Relaxed structures: amorphous La51Ti35Nb14 oxide

A learned potential made each cell by melting and quenching, and DFT then relaxed it at 0 K.

A cell of the glass, with its volume free (La19Nb5O67Ti13), relaxed in r2SCAN+rVV10:
104
Lattice="11.3105 0 0 0 11.3105 0 0 0 11.3105" pbc="T T T"
O 3.718 0.216 0.051
O 9.441 4.082 0.102
Ti 3.093 7.646 0.145
O 6.783 11.306 0.156
O 9.805 1.351 0.646
La 0.803 4.055 0.58
La 9.41 10.303 0.652
O 10.225 7.669 0.788
O 5.015 2.663 0.858
Ti 6.519 1.683 0.99
O 1.675 6.383 1.11
Ti 1.61 11.268 1.169
O 1.463 1.724 1.566
La 6.401 7.485 1.621
O 5.36 9.683 1.661
O 3.873 7.512 1.807
O 8.378 5.949 1.874
O 7.691 2.659 2.045
O 0.159 10.664 2.032
O 4.973 5.263 2.31
Ti 8.567 4.261 2.441
O 8.455 8.911 2.425
O 5.625 0.853 2.543
O 2.312 4.221 2.613
O 3.032 10.949 2.623
O 8.619 0.196 2.717
Nb 2.972 5.997 2.684
La 3.555 2.182 2.799
O 10.34 4.008 2.877
La 10.533 1.492 3.137
La 9.993 7.255 3.23
Nb 4.708 10.431 3.329
O 1.55 6.626 3.763
Ti 8.474 10.083 3.848
O 6.5 6.883 3.876
O 7.533 4.337 4.008
Ti 5.681 5.251 4.017
O 4.997 3.361 4.344
O 4.455 8.87 4.262
La 6.85 1.755 4.372
O 6.766 10.371 4.416
O 3.871 5.926 4.547
O 1.206 1.994 4.734
O 10.13 10.989 4.729
O 0.268 8.5 4.811
O 4.439 0.441 4.903
La 0.663 4.737 4.964
O 8.81 8.531 4.984
O 8.94 2.018 5.169
O 9.94 5.84 5.189
Ti 0.274 10.123 5.403
La 2.618 7.811 5.622
La 6.521 8.321 5.771
O 2.12 10.272 5.82
O 6.18 5.501 6.166
La 8.615 4.211 6.316
Ti 1.176 2.228 6.549
Ti 3.577 11.136 6.514
O 10.894 3.193 6.55
La 4.404 3.493 6.609
O 0.984 6.464 6.671
O 6.68 2.723 6.753
O 2.082 3.893 6.841
O 4.738 9.662 6.764
La 10.048 7.577 6.931
O 3.091 1.545 7.036
O 10.874 9.826 7.025
La 9.581 0.795 7.144
O 8.112 9.281 7.581
O 0.617 0.885 7.69
Ti 6.182 5.891 7.928
O 8.257 6.306 7.872
O 7.285 0.564 8.147
O 5.69 7.682 8.074
O 2.808 8.054 8.145
O 4.433 5.217 8.203
O 3.233 10.673 8.442
Ti 4.359 9.002 8.53
O 8.914 2.651 8.552
La 2.014 5.577 8.607
Nb 6.818 2.311 8.683
O 6.84 4.415 8.929
La 1.027 9.852 8.906
O 4.963 2.389 8.996
Nb 7.675 10.057 9.171
O 10.83 8.021 9.384
O 5.739 10.241 9.364
La 2.587 1.57 9.6
O 9.268 11.07 9.611
O 0.029 2.611 10.052
O 0.21 5.655 10.249
La 8.593 6.202 10.332
O 2.594 3.717 10.381
O 3.431 6.286 10.441
Nb 9.561 2.454 10.485
O 7.335 2.363 10.609
La 4.96 4.453 10.649
O 4.274 8.813 10.586
O 7.933 8.784 10.554
O 1.086 11.289 10.736
O 6.501 6.209 11.015
Ti 0.233 7.349 10.974
O 1.577 8.649 11.022
Ti 5.108 10.444 11.212

A cell of the glass, with its volume free (La17Nb5O62Ti12), relaxed in r2SCAN+rVV10:
96
Lattice="11.0104 0 0 0 11.0104 0 0 0 11.0104" pbc="T T T"
Ti 4.804 4.135 0.13
O 4.835 2.018 0.209
Ti 0.555 6.232 0.288
O 7.869 6.66 0.325
La 2.442 1.85 0.369
La 9.59 1.307 0.459
O 0.794 0.157 0.614
Nb 8.33 4.674 0.712
Ti 9.155 8.149 0.76
La 4.146 8.209 0.866
O 10.018 5.441 1.223
O 5.732 10.269 1.319
O 10.931 8.057 1.539
O 0.638 2.453 1.667
O 8.76 3.121 1.838
O 3.743 3.992 1.756
O 1.503 6.011 2.023
O 8.179 8.592 2.184
O 7.036 4.774 2.273
O 2.429 9.061 2.382
O 9.43 0.213 2.502
O 4.444 6.534 2.648
O 6.239 2.01 2.711
O 3.107 0.756 2.791
Ti 3.048 5.429 2.901
La 0.613 0.2 2.97
Ti 1.225 7.854 2.953
La 10.938 4.038 3.115
La 6.803 6.935 3.193
La 7.248 10.671 3.211
Ti 7.437 3.16 3.367
O 5.058 8.922 3.566
Ti 3.825 10.267 3.697
La 4.209 2.563 3.921
O 2.257 4.113 3.994
O 9.123 6.626 3.964
O 0.156 8.939 4.089
O 2.199 6.838 4.215
O 9.018 3.663 4.411
O 7.936 1.448 4.566
O 0.071 1.922 4.553
Ti 9.437 8.244 4.639
O 5.084 0.364 4.72
O 6.264 3.741 4.81
O 7.876 9.028 4.813
O 2.778 9.759 5.025
O 4.005 5.189 5.284
O 0.265 4.986 5.445
O 6.443 6.419 5.427
Nb 9.491 1.758 5.516
La 4.199 7.683 5.652
Ti 1.964 5.27 5.763
La 8.975 5.342 6.018
O 9.921 0.078 6.274
O 3.529 1.738 6.304
O 10.007 7.742 6.318
Nb 5.621 4.834 6.351
La 0.861 9.516 6.495
Nb 5.128 0.575 6.716
O 2.152 6.846 6.798
O 9.27 2.98 6.981
O 4.851 9.748 7.006
O 6.905 0.899 7.175
O 2.251 4.103 7.316
O 5.213 3.265 7.412
O 7.193 4.962 7.621
O 4.817 6.164 7.579
Ti 3.299 2.623 8.009
O 10.182 5.633 8.053
Ti 9.891 7.402 8.334
O 2.352 9.577 8.294
O 8.182 7.872 8.433
O 10.623 9.167 8.381
O 4.429 0.903 8.535
La 8.456 10.413 8.512
La 10.978 3.388 8.633
La 7.373 2.821 8.687
Ti 4.07 9.758 8.881
O 1.898 1.972 8.963
La 2.886 6.035 8.983
O 9.707 1.262 9.104
La 6.451 6.604 9.288
O 4.387 8.054 9.429
O 6.061 10.035 9.465
O 3.764 3.778 9.665
O 9.105 3.727 10.242
O 10.418 7.26 10.193
O 1.07 4.881 10.271
La 0.895 9.409 10.314
O 7.321 1.104 10.482
O 6.607 4.289 10.552
O 3.629 10.413 10.624
Nb 5.641 0.322 10.826
O 2.042 7.387 10.83
O 9.221 9.655 10.806
O 4.612 5.943 10.912

A cell of the glass, with its volume free (La19Nb5O67Ti13), relaxed in r2SCAN+rVV10:
104
Lattice="11.4386 0 0 0 11.4386 0 0 0 11.4386" pbc="T T T"
O 3.882 4.675 0.052
O 8.044 8.584 0.053
Ti 6.217 8.771 0.129
O 6.521 4.261 0.181
O 5.2 7.166 0.188
O 9.858 5.785 0.337
O 1.68 0.598 0.583
O 1.035 4.528 0.657
La 11.281 2.383 0.808
Nb 0.192 6.235 0.873
O 10.912 8.191 1.023
O 10.113 0.247 1.077
O 2.81 9.025 1.169
O 6.097 10.197 1.19
O 4.777 2.528 1.586
La 0.605 10.199 1.562
O 7.632 1.038 2.093
La 3.167 4.545 2.31
O 1.704 6.724 2.256
La 8.883 7.468 2.349
O 9.714 2.618 2.619
La 7.271 3.576 2.577
La 5.154 0.356 2.725
Ti 9.328 0.769 2.763
O 1.177 3.034 2.814
O 10.822 5.955 2.847
Nb 3.195 8.213 2.828
O 4.28 6.738 2.887
O 9.053 10.026 2.881
O 0.049 0.401 3.314
O 7.743 5.678 3.268
O 4.211 9.708 3.355
O 5.222 4.513 3.594
O 1.467 8.964 3.628
Ti 0.453 7.21 3.844
O 7.097 8.322 3.792
O 2.729 0.209 3.943
Ti 1.465 1.556 3.859
O 6.065 2.136 4.169
O 10.45 8.174 4.325
O 3.254 2.739 4.441
La 10.87 4.02 4.364
Nb 7.851 9.927 4.369
O 8.946 0.413 4.545
O 6.412 11.019 4.639
La 6.012 6.484 4.753
Ti 4.883 3.326 4.917
O 8.686 3.371 5.018
Ti 3.076 10.04 5.02
O 1.115 6.129 5.07
O 3.413 8.19 5.114
La 10.883 10.4 5.306
O 0.728 2.021 5.427
La 7.387 1.49 6.053
O 8.611 9.6 6.052
O 4.163 10.909 6.102
O 6.484 3.971 6.202
O 4.296 4.991 6.18
O 1.595 10.439 6.231
O 10.246 4.892 6.446
Ti 8.292 4.417 6.466
O 7.845 6.269 6.484
La 2.703 1.339 6.793
O 4.908 2.201 6.764
La 2.843 6.723 6.821
O 9.673 0.367 7.019
O 5.74 7.756 7.193
Ti 4.727 3.809 7.624
O 8.461 3.337 7.935
O 2.951 3.483 7.919
O 11.127 9.26 7.894
Ti 8.709 10.482 7.894
O 7.155 11.387 7.929
Ti 10.821 5.591 8.024
Ti 7.277 7.204 7.97
La 5.211 10.02 7.963
O 1.087 6.106 8.141
O 2.728 8.785 8.147
Ti 1.277 9.997 8.178
O 0.971 0.48 8.368
O 8.012 8.787 8.544
La 10.379 1.858 8.67
O 9.45 6.514 8.833
O 3.399 0.03 8.899
O 10.914 4.232 9.178
O 3.861 6.201 9.317
O 5.353 3.888 9.36
O 6.76 6.176 9.426
O 9.459 10.827 9.567
La 1.984 4.476 9.85
Nb 2.072 0.702 10.142
O 0.869 2.223 10.097
La 10.025 8.431 10.086
O 5.301 9.345 10.132
La 8.467 4.502 10.181
O 1.343 10.098 10.16
La 3.035 8.241 10.428
O 3.401 2.139 10.522
Ti 5.194 5.695 10.482
O 9.285 2.319 10.725
O 1.043 6.854 10.748
O 6.174 1.419 10.756
Nb 5.084 2.797 11.174
La 8.037 0.162 11.322

A cell of the glass, with its volume free (La19Nb5O67Ti13), relaxed in r2SCAN+rVV10:
104
Lattice="11.3871 0 0 0 11.3871 0 0 0 11.3871" pbc="T T T"
O 8.453 4.06 0.418
O 0.162 4.283 0.362
O 10.14 1.96 0.53
Ti 6.969 10.721 0.473
O 0.227 6.933 0.646
O 1.092 10.303 0.702
O 1.494 1.752 0.93
O 5.92 1.037 1.106
O 8.403 7.016 1.058
O 8.654 10.973 1.094
La 6.424 5.356 1.272
O 2.562 8.17 1.285
O 2.38 5.375 1.352
O 4.917 7.129 1.565
O 5.666 9.963 1.648
O 3.259 0.079 1.847
La 7.989 2.136 1.755
Ti 0.508 5.556 1.789
Ti 0.008 2.03 2.027
Ti 3.238 6.775 2.298
Nb 4.911 0.267 2.614
Ti 8.737 7.076 2.826
O 10.338 5.781 2.86
O 0.452 0.507 3.011
O 0.621 3.466 2.998
O 6.671 3.599 3.045
O 9.74 1.997 3.148
O 11.106 8.642 3.072
La 1.976 9.821 3.069
La 9.729 10.656 3.191
O 7.205 6.334 3.291
O 4.377 2.002 3.437
O 4.331 5.063 3.417
O 1.386 6.419 3.402
O 8.24 8.786 3.435
O 6.981 0.633 3.527
La 5.838 8.366 3.547
O 3.49 7.736 3.888
O 4.665 10.438 4.036
Ti 5.156 3.566 4.063
Nb 11.229 7.262 4.443
La 2.071 1.859 4.511
La 10.286 3.807 4.718
O 9.443 6.834 4.842
O 2.239 11.016 4.971
Ti 7.223 0.994 5.267
O 8.944 10.884 5.339
La 2.812 5.734 5.391
O 3.827 3.663 5.558
O 11.326 8.596 5.72
O 6.117 2.553 5.773
O 0.372 5.789 5.785
O 6.305 8.032 5.84
O 8.785 1.987 5.861
O 0.631 2.915 5.901
La 8.632 8.561 6.175
O 6.462 11.057 6.198
La 3.924 10.627 6.403
O 3.052 1.483 6.807
Ti 9.525 0.373 6.888
O 9.735 4.635 6.936
O 4 6.969 6.86
Ti 4.508 2.587 7.082
O 11.267 0.352 7.198
Ti 5.86 7.416 7.474
O 2.507 9.3 7.517
La 7.955 3.359 7.739
Nb 11.084 5.703 7.732
O 6.248 5.609 7.774
O 1.445 6.841 7.838
O 9.277 10.141 7.927
O 10.202 7.344 8.014
O 5.336 1.217 8.095
La 1.1 2.146 8.118
La 0.307 9.36 8.097
O 8.436 1.062 8.221
O 7.446 8.134 8.171
Ti 3.007 7.644 8.268
O 4.163 3.724 8.423
O 4.899 8.763 8.51
La 6.798 10.59 8.537
O 0.758 4.464 8.743
O 10.115 2.595 9.384
Ti 5.551 5.121 9.499
O 6.694 3.639 9.572
O 9.738 5.334 9.608
O 3.838 6.418 9.593
O 0.816 0.19 9.744
O 2.015 8.466 9.997
O 2.673 2.095 10.106
La 8.694 7.496 10.143
La 9.811 0.295 10.276
La 5.082 1.967 10.312
O 7.24 0.524 10.45
O 6.437 6.386 10.446
O 10.68 9.08 10.408
La 2.482 4.575 10.543
O 6.896 9.328 10.695
O 3.803 11.041 10.664
Nb 9.993 3.863 10.768
La 4.501 8.514 11.005
Nb 2.121 0.407 11.136
O 4.737 4.254 11.124
Ti 0.838 8.593 11.359

A cell of the glass, with its volume free (La17Nb5O62Ti12), relaxed in r2SCAN+rVV10:
96
Lattice="11.0578 0 0 0 11.0578 0 0 0 11.0578" pbc="T T T"
Ti 3.607 9.562 0.12
O 4.513 0.236 0.235
O 9.25 10.056 0.304
O 7.527 4.986 0.382
Ti 4.498 3.982 0.514
O 10.545 1.448 0.571
O 1.024 5.797 0.663
La 6.319 6.91 0.92
O 11.032 8.231 1.017
O 5.753 2.714 1.125
O 3.067 3.634 1.485
O 8.528 7.828 1.487
O 8.715 2.981 1.703
La 9.827 5.349 1.655
O 2.957 9.334 1.765
La 2.759 6.887 1.899
Ti 7.041 3.903 1.969
O 5.386 5.014 1.99
O 6.058 9.94 2.148
O 0.542 3.446 2.213
Nb 9.824 9.223 2.357
O 0.214 10.439 2.456
O 8.657 10.683 2.806
La 4.91 1.219 2.895
O 2.512 1.335 2.907
La 10.276 1.594 3.003
O 4.949 7.393 3.042
O 7.753 5.303 3.116
Nb 2.082 3.154 3.346
O 6.451 2.984 3.59
O 2.471 5.191 3.61
Ti 5.516 9.059 3.593
O 10.722 5.724 3.811
O 1.73 7.709 3.913
La 1.991 10.109 4.094
O 9.638 8.697 4.175
O 4.331 10.25 4.198
La 5.102 5.149 4.289
O 3.858 3.06 4.427
O 7.088 0.699 4.66
O 9.14 3.044 4.699
Ti 1.158 6.198 4.711
O 1.038 2.655 4.843
O 6.921 8.943 4.809
Nb 8.359 10.358 4.875
O 10.064 0.234 5.116
Ti 7.505 2.57 5.125
La 8.885 5.726 5.328
O 6.831 4.12 5.932
O 2.557 0.426 6.013
O 1.919 5.036 6.142
O 5.864 6.465 6.154
O 0.043 6.625 6.249
O 1.697 9.059 6.418
La 3.018 2.751 6.642
O 8.464 9.877 6.713
O 8.063 1.785 6.804
La 10.491 1.916 6.862
La 10.53 8.763 7.11
O 9.94 4.427 7.217
O 8.55 7.029 7.322
Ti 5.901 5.04 7.422
Ti 0.64 5.076 7.429
La 6.636 8.432 7.386
O 4.2 4.704 7.494
Nb 2.593 10.332 7.528
O 4.045 9 7.754
O 1.15 3.337 8.045
O 0.706 10.864 8.082
O 3.698 1.023 8.159
O 6.787 3.528 8.536
Nb 7.462 1.729 8.622
O 6.564 0.113 8.694
O 6.111 6.279 8.775
La 3.706 6.878 8.945
O 9.387 1.727 9.02
O 1.197 6.044 8.964
La 8.497 5.335 9.099
O 10.69 8.586 9.474
O 2.729 10.312 9.693
O 7.622 8.368 9.905
Ti 3.56 1.21 9.963
O 3.883 3.053 10.039
O 10.03 3.936 10.498
O 9.81 6.504 10.537
Ti 0.656 7.133 10.499
La 0.452 10.658 10.535
O 1.894 1.457 10.568
O 7.521 1.636 10.622
O 2.307 7.96 10.619
La 1.348 3.633 10.665
Ti 9.195 8.307 10.723
O 5 8.529 10.745
Ti 9.223 2.385 10.984
O 4.151 5.762 10.958
La 6.834 10.49 11.029

A cell of the glass, with its volume free (La19Nb5O65Ti12), relaxed in r2SCAN+rVV10:
101
Lattice="11.2367 0 0 0 11.2367 0 0 0 11.2367" pbc="T T T"
La 3.812 1.995 0.274
O 0.311 6.678 0.404
O 7.144 10.017 0.448
O 3.412 10.672 0.39
O 8.991 0.738 0.7
Ti 8.189 2.485 0.866
O 9.369 8.41 0.913
Ti 5.191 10.117 0.873
O 2.804 4.574 0.972
O 6.786 3.856 1.061
O 5.438 0.614 1.441
O 9.715 3.235 1.381
Ti 2.211 9.679 1.491
O 9.432 5.934 1.638
O 5.178 8.573 1.796
O 2.192 7.945 1.925
O 0.508 10.138 1.903
La 7.356 7.698 1.954
O 2.21 2.041 2.095
Ti 7.871 11.214 2.059
La 11.176 1.297 2.353
O 0.501 4.235 2.429
O 7.464 1.719 2.536
Nb 2.447 3.887 2.612
O 4.538 3.289 2.732
Ti 6.201 4.2 2.836
La 11.175 7.791 2.817
Ti 9.893 4.683 2.882
O 5.894 5.95 3.034
O 3.251 10.245 3.05
O 9.328 10.941 3.092
O 6.766 10.341 3.3
O 8.138 4.324 3.414
La 3.893 7.447 3.43
La 5.339 1.106 3.812
O 2.626 5.431 3.79
O 8.875 8.089 3.906
O 10.002 2.766 4.1
O 10.28 5.905 4.247
O 1.045 0.262 4.355
O 1.577 8.543 4.516
O 2.022 3.135 4.668
O 6.303 3.42 4.658
Nb 2.505 10.463 4.883
Nb 8.383 3.117 5.081
La 8.321 10.273 5.087
Ti 8.861 6.83 5.298
O 4.233 8.924 5.303
O 7.721 1.416 5.42
O 3.754 0.559 5.46
Ti 2.733 4.55 5.568
O 3.983 6.139 5.7
O 6.982 7.633 5.825
La 0.351 1.845 5.916
O 8.326 5.138 5.942
La 5.969 5.167 6.323
O 6.304 10.423 6.407
La 2.384 7.633 6.486
Ti 5.65 8.806 6.529
O 9.94 0.063 6.576
O 9.596 3.087 6.646
O 9.939 7.391 6.607
O 1.486 5.256 6.683
O 1.905 10.078 6.694
O 3.993 3.769 6.753
O 1.707 2.416 7.637
La 4.836 1.76 7.711
O 6.807 3.193 7.708
La 10.732 9.458 7.674
La 10.449 5.109 7.789
O 4.308 8.445 7.873
La 8.542 1.539 8.227
O 1.402 8.157 8.489
O 5.366 5.902 8.556
O 6.746 8.531 8.589
La 3.1 4.681 8.893
O 6.391 0.361 9.034
O 0.573 11.092 8.997
O 10.753 2.816 9.082
La 2.92 10.006 9.211
O 8.816 10.442 9.216
O 3.139 1.005 9.327
Nb 1.1 1.708 9.328
O 0.977 5.635 9.393
Nb 5.279 7.537 9.564
O 4.775 3.274 9.735
O 10.44 8.094 9.728
Ti 7.059 10.08 9.664
O 9.33 5.499 9.948
La 6.807 4.484 9.956
O 3.348 7.096 10.05
Ti 1.423 7.361 10.149
O 8.078 2.614 10.3
O 2.011 3.155 10.264
O 5.135 9.419 10.302
O 6.426 6.865 10.887
O 1.489 9.109 10.914
Ti 9.842 6.982 11.008
La 10.504 10.318 11.012
O 0.472 1.275 11.218
La 0.184 4.193 11.226
